Relaxed surfaces of CaY2O2 (I4/mmm)

Miller indices refer to the conventional cell with roughly a = 3.9 Å, c = 17.1 Å. A slab's termination, or an adsorbate's site, needn't be the most stable one. Unless it was free, the lattice is the bulk crystal's, which may come from another functional.

A (001) slab (4 Ca, 8 O and 8 Y atoms), relaxed in r2SCAN+rVV10:
20
Lattice="3.8978 0 0 0 7.7955 0 0 0 32.4445" pbc="T T F"
Ca 0 0 7.997
Y 1.949 1.884 10.919
Y 1.949 5.912 10.919
O 1.949 3.898 11.848
O 1.949 0 12.044
O 0 1.933 11.958
O 0 5.863 11.958
Y 0 3.898 12.992
Y 0 0 13.103
Ca 1.949 1.973 16.222
Ca 1.949 5.822 16.222
Y 0 0 19.342
Y 0 3.898 19.452
O 1.949 0 20.4
O 0 1.933 20.487
O 0 5.863 20.487
O 1.949 3.898 20.597
Y 1.949 1.884 21.526
Y 1.949 5.912 21.526
Ca 0 0 24.447

A (215) slab (7 Ca, 14 O and 14 Y atoms), relaxed in r2SCAN+rVV10:
35
Lattice="8.7157 0 0 -4.3578 9.6164 0 0 0 25.9866" pbc="T T F"
O 2.48 6.151 7.936
Y 4.069 4.806 7.954
O 5.074 6.433 8.684
Ca 1.601 1.785 8.823
Y 3.485 7.871 9.009
Y 0.837 5.685 9.268
O -0.796 6.999 9.502
Ca 6.781 2.419 10.081
O 1.757 7.437 10.261
Y -2.572 6.441 10.591
Y -0.043 8.724 10.584
O 4.369 7.778 11.005
Ca 3.412 3.262 11.566
O -1.753 8.154 11.828
Y -3.48 9.509 12.117
Y 2.63 7.232 12.29
O 0.866 8.563 12.605
Ca 0 3.95 12.993
O 3.492 8.953 13.381
Y 6.086 0.668 13.696
Y -0.878 8.007 13.87
O -2.605 9.362 14.158
Ca 5.303 4.637 14.42
O 4.347 0.122 14.982
Y 2.572 1.458 15.396
Y 4.401 8.791 15.402
O 6.959 0.463 15.725
Ca 1.934 5.481 15.906
O 0.796 0.9 16.485
Y -0.837 2.214 16.719
Y 5.231 0.028 16.978
Ca -1.601 6.115 17.164
O 3.642 1.466 17.302
Y 4.647 3.094 18.033
O 6.236 1.748 18.05

A (113) slab (18 Ca, 36 O and 36 Y atoms), relaxed in r2SCAN+rVV10 with the first 34 atoms held:
90
Lattice="11.0246 0 0 2.7561 19.0342 0 0 0 26.4713" pbc="T T F"
O 4.134 12.18 11.374
O 6.89 12.18 11.374
O 9.646 12.18 11.374
O 12.403 12.18 11.374
Y 2.756 3.625 11.837
Y 8.268 3.625 11.837
Ca 2.756 16.64 11.994
Ca 8.268 16.64 11.994
Y 5.512 10.62 12.151
Y 11.025 10.62 12.151
O 1.378 2.065 12.615
O 4.134 2.065 12.615
O 6.89 2.065 12.615
O 9.646 2.065 12.615
Y 2.756 12.543 13.079
Y 8.268 12.543 13.079
Ca 5.512 6.524 13.236
Ca 11.025 6.524 13.236
Y 2.756 0.505 13.393
Y 8.268 0.505 13.393
O 4.134 10.983 13.856
O 6.89 10.983 13.856
O 9.646 10.983 13.856
O 12.403 10.983 13.856
Y 5.512 2.428 14.32
Y 11.025 2.428 14.32
Ca 5.512 15.442 14.477
Ca 11.025 15.442 14.477
Y 2.756 9.423 14.634
Y 8.268 9.423 14.634
O 1.378 0.867 15.098
O 4.134 0.867 15.098
O 6.89 0.867 15.098
O 9.646 0.867 15.098
Y 2.753 2.688 8.535
Y 2.749 14.978 8.466
Y 8.275 14.961 8.459
Ca 5.836 8.431 8.64
Ca 10.7 8.43 8.639
Y 8.267 4.849 8.793
O 4.071 13.482 8.932
O 6.952 13.471 8.927
O 9.588 13.458 8.915
O 12.462 13.468 8.919
O 6.793 6.46 9.101
O 9.742 6.46 9.1
Y 2.757 11.901 9.671
Y 8.267 11.877 9.663
Ca 5.514 17.908 9.688
Y 5.231 5.129 9.823
Y 11.302 5.131 9.827
Ca 11.019 17.832 9.755
O 1.41 3.206 10.035
O 4.099 3.204 10.033
O 6.832 3.655 10.091
O 9.703 3.654 10.09
Y 5.518 13.76 10.516
Y 11.019 13.756 10.508
Ca 8.268 7.493 10.809
Y 5.571 1.79 10.908
Y 10.966 1.787 10.908
Ca 2.756 7.755 11.105
Ca 8.269 5.293 15.366
Y 5.454 11.258 15.563
Y 11.083 11.261 15.563
Ca 2.757 5.555 15.663
Y 2.762 18.326 15.963
Y 8.263 18.322 15.955
O 4.193 9.393 16.38
O 12.346 9.394 16.381
O 6.925 9.844 16.438
O 9.614 9.842 16.436
Y 5.794 7.918 16.648
Y 10.747 7.917 16.644
Ca 2.761 14.25 16.717
Y 8.267 1.147 16.8
Y 2.757 1.171 16.808
Ca 8.267 14.174 16.784
O 1.283 6.588 17.371
O 4.231 6.588 17.37
O 6.829 18.611 17.544
O 9.71 18.6 17.539
O 4.193 18.625 17.556
O 12.343 18.614 17.552
Y 2.757 8.199 17.678
Ca 5.189 4.617 17.831
Ca 11.349 4.618 17.833
Y 8.272 10.36 17.937
Y 5.506 17.121 18.012
Y 11.032 17.104 18.005

A (116) slab (6 Ca, 12 O and 12 Y atoms), relaxed in r2SCAN+rVV10:
30
Lattice="5.5123 0 0 0 11.9101 0 0 0 25.7202" pbc="T T F"
O 1.324 2.231 7.947
O 4.189 2.231 7.947
Y 0 3.821 7.999
Y 0 0.52 8.148
Ca 0 7.994 8.123
Y 2.756 1.963 9.55
O 1.382 0.175 9.803
O 4.13 0.175 9.803
Ca 2.756 6.069 10.124
Y 2.756 10.363 10.131
Y 0 0.017 11.55
O 1.376 10.206 11.85
O 4.136 10.206 11.85
Ca 0 4.206 11.937
Y 0 8.472 12.132
Y 2.756 10.038 13.588
Ca 2.756 2.394 13.783
O 1.38 8.304 13.871
O 4.132 8.304 13.871
Y 2.756 6.582 14.17
Ca 0 0.531 15.596
Y 0 8.146 15.589
O 1.374 6.424 15.917
O 4.139 6.424 15.917
Y 0 4.637 16.17
Y 2.756 6.08 17.573
Ca 2.756 10.516 17.597
Y 2.756 2.778 17.721
O 1.433 4.368 17.773
O 4.08 4.368 17.773

A (118) slab (14 Ca, 28 O and 28 Y atoms), relaxed in r2SCAN+rVV10:
70
Lattice="5.5123 0 0 0 27.9302 0 0 0 27.1427" pbc="T T F"
Ca 0 0.077 7.911
Y 0 4.307 8.524
Y 2.756 18.328 8.489
O 1.324 6.032 8.589
O 4.188 6.032 8.589
O 1.431 20.02 8.581
O 4.081 20.02 8.581
Y 0 7.595 8.87
Y 2.756 21.594 8.862
Ca 0 11.707 9.554
Ca 2.756 25.641 9.594
O 1.378 17.643 10.04
O 4.135 17.643 10.04
O 1.382 3.715 10.111
O 4.13 3.715 10.111
Y 2.756 5.52 10.129
Y 0 19.473 10.114
Y 2.756 1.963 10.159
Y 0 15.914 10.178
Ca 2.756 9.5 11.298
Ca 0 23.485 11.252
O 1.375 1.534 11.831
O 4.137 1.534 11.831
Y 0 3.283 11.809
O 1.385 15.485 11.808
O 4.128 15.485 11.808
Y 2.756 17.241 11.779
Y 2.756 13.709 11.885
Y 0 27.705 11.88
Ca 0 7.39 12.833
Ca 2.756 21.368 12.766
Y 2.756 1.117 13.53
Y 0 15.084 13.534
Y 0 11.58 13.608
O 1.378 13.332 13.571
O 4.134 13.332 13.571
Y 2.756 25.548 13.613
O 1.381 27.298 13.571
O 4.131 27.298 13.571
Ca 0 19.275 14.309
Ca 2.756 5.297 14.377
O 1.385 11.179 15.335
O 4.128 11.179 15.335
Y 2.756 12.956 15.257
Y 0 23.382 15.334
O 1.375 25.131 15.312
O 4.137 25.131 15.312
Y 0 26.89 15.263
Y 2.756 9.424 15.364
Ca 2.756 17.165 15.845
Ca 0 3.18 15.89
Y 0 7.192 17.029
Y 0 10.751 16.964
Y 2.756 21.145 17.014
O 1.382 22.95 17.032
O 4.13 22.95 17.032
Y 2.756 24.702 16.983
O 1.378 9.022 17.102
O 4.135 9.022 17.102
Ca 2.756 1.024 17.548
Ca 0 14.958 17.588
Y 2.756 5.071 18.281
Y 0 19.07 18.272
O 1.431 6.645 18.562
O 4.081 6.645 18.562
O 1.324 20.633 18.554
O 4.188 20.633 18.554
Y 0 22.358 18.619
Y 2.756 8.337 18.654
Ca 0 26.587 19.232
